Computed properties of AgAl2AsSe2 (I-4m2)

AgAl2AsSe2 was built from AgIn2AsSe2 (I-4m2; itself a constructed crystal) by replacing In by Al.

Method
VASP relaxed the cell in r2SCAN, with PBE PAW potentials (Al, As, Se, Ag), a 450 eV cutoff, Gaussian smearing of 0.02 eV. A copy was also relaxed with the hybrid HSE06 (VASP), PBEsol (VASP) and the machine-learned potential PET-OMat-S.

Computing times, on virtual CPUs of a shared Intel Xeon server
Method | k-points | One run
r2SCAN (VASP) | 6×6×6 | not given
r2SCAN (GPAW) | 6×6×6 | 4.5 min on 6 CPUs
PBEsol (VASP) | 6×6×6 | not given
MS0 (VASP) | 6×6×6 | not given
HSE06 (VASP) | 4×4×4 | not given
PET-OMat-S | n/a | under 1 s on 1 CPU
One run is the wall time to compute the 6-atom cell from scratch, at fixed geometry with those k-points, plus any analysis of its bands, orbitals and charges, which differs between methods. Semilocal runs correct the energies, forces and stresses of HSE06 (VASP) for a coarse k-mesh, and a single run's time leaves them out.

The HSE06 k-mesh is coarse, which can put its gap about 0.1 eV off.

Structure
The crystal is tetragonal (I-4m2). Its primitive cell in extended XYZ format, in Å:
6
Lattice="0 -3.9762 0 -3.9762 0 0 1.9881 -1.9881 -9.1292" pbc="T T T"
As 0 -1.988 -4.565
Se -1.988 -3.976 -7.373
Se -1.988 -3.976 -1.756
Ag 0 0 0
Al -1.988 -1.988 -3.143
Al 0 -3.976 -5.986

Al has 2 As at 2.44 and 2 Se at 2.42 Å; Ag has 4 Se at 2.65 Å.

Properties
Property | Method and value
Band gap (eV) | r2SCAN gives 1.41, HSE06 gives 1.89, PBEsol gives 0.78
Formation energy (eV/atom) | r2SCAN gives −0.680, HSE06 gives −0.706, PBEsol gives −0.503, PET-OMat-S gives −0.552
Volume per atom (Å³) | r2SCAN gives 24.06, HSE06 gives 24.17, PBEsol gives 23.76, PET-OMat-S gives 24.77
Bulk modulus (GPa) | r2SCAN gives 64, PBEsol gives 65, PET-OMat-S gives 55
Harmonic-mean electron mass (m_e) | r2SCAN gives 0.187, HSE06 gives 0.185, PBEsol gives 0.129
Harmonic-mean hole mass (m_e) | r2SCAN gives 0.40, HSE06 gives 0.39, PBEsol gives 0.28

In r2SCAN the gap is direct; the valence edge is mainly Se p and Ag d; the conduction edge is mainly Se s and Al s.

Stability
At 0 K, PBEsol finds no imaginary vibration at the zone centre.